Relaxed structures: R3m GeTe(11-20) on I41/amd HfSiO4(100)

3 cells of GeTe(11-20) on 2 of HfSiO4(100), with [2-201] along [001]; the film is strained by +2.8% and −2.2% in the plane and −0.7% along its normal. The learned potential PET-MAD placed the film on the substrate, for up to three pairs of terminations. DFT then relaxed up to 6 Å on each side of the interface, with the rest of the substrate held and the rest of the film rigid, and the same atoms of each slab alone.

The strained slab of R3m GeTe(11-20) alone (33 Ge and 33 Te atoms), relaxed in r2SCAN+rVV10:
66
Lattice="5.9625 0 0 0 13.114 0 0 0 34.56" pbc="T T F"
Te 5.098 4.332 6.899
Te 5.098 8.703 6.9
Te 5.096 13.075 6.899
Ge 2.448 4.322 7.158
Ge 2.448 8.693 7.159
Ge 2.446 13.064 7.157
Ge 5.249 2.266 8.762
Ge 5.251 6.637 8.762
Ge 5.247 11.01 8.762
Te 2.154 2.098 8.946
Te 2.155 6.469 8.946
Te 2.153 10.841 8.946
Te 5.138 4.346 11.052
Te 5.135 8.717 11.051
Te 5.136 13.089 11.052
Ge 2.413 0.191 11.185
Ge 2.415 4.562 11.185
Ge 2.412 8.934 11.184
Te 2.164 2.182 13.136
Ge 5.291 2.481 13.132
Te 2.164 6.553 13.136
Ge 5.291 6.852 13.132
Te 2.164 10.925 13.136
Ge 5.291 11.223 13.132
Ge 2.31 0.295 15.207
Te 5.145 4.368 15.21
Ge 2.31 4.667 15.207
Te 5.145 8.739 15.21
Ge 2.31 9.038 15.207
Te 5.145 13.11 15.21
Te 2.164 2.182 17.284
Ge 5.291 2.481 17.281
Te 2.164 6.553 17.284
Ge 5.291 6.852 17.281
Te 2.164 10.925 17.284
Ge 5.291 11.223 17.281
Ge 2.31 0.295 19.355
Te 5.145 4.368 19.359
Ge 2.31 4.667 19.355
Te 5.145 8.739 19.359
Ge 2.31 9.038 19.355
Te 5.145 13.11 19.359
Te 2.164 2.182 21.433
Ge 5.291 2.481 21.43
Te 2.164 6.553 21.433
Ge 5.291 6.852 21.43
Te 2.164 10.925 21.433
Ge 5.291 11.223 21.43
Ge 2.417 0.202 23.397
Ge 2.417 4.573 23.397
Ge 2.417 8.944 23.397
Te 5.146 4.358 23.49
Te 5.146 8.73 23.49
Te 5.146 13.101 23.49
Te 2.152 2.121 25.631
Te 2.152 6.492 25.631
Te 2.152 10.863 25.631
Ge 5.25 2.28 25.845
Ge 5.25 6.652 25.845
Ge 5.25 11.023 25.845
Ge 2.415 4.35 27.415
Ge 2.415 8.722 27.415
Ge 2.415 13.093 27.415
Te 5.104 4.341 27.716
Te 5.104 8.712 27.716
Te 5.104 13.083 27.716
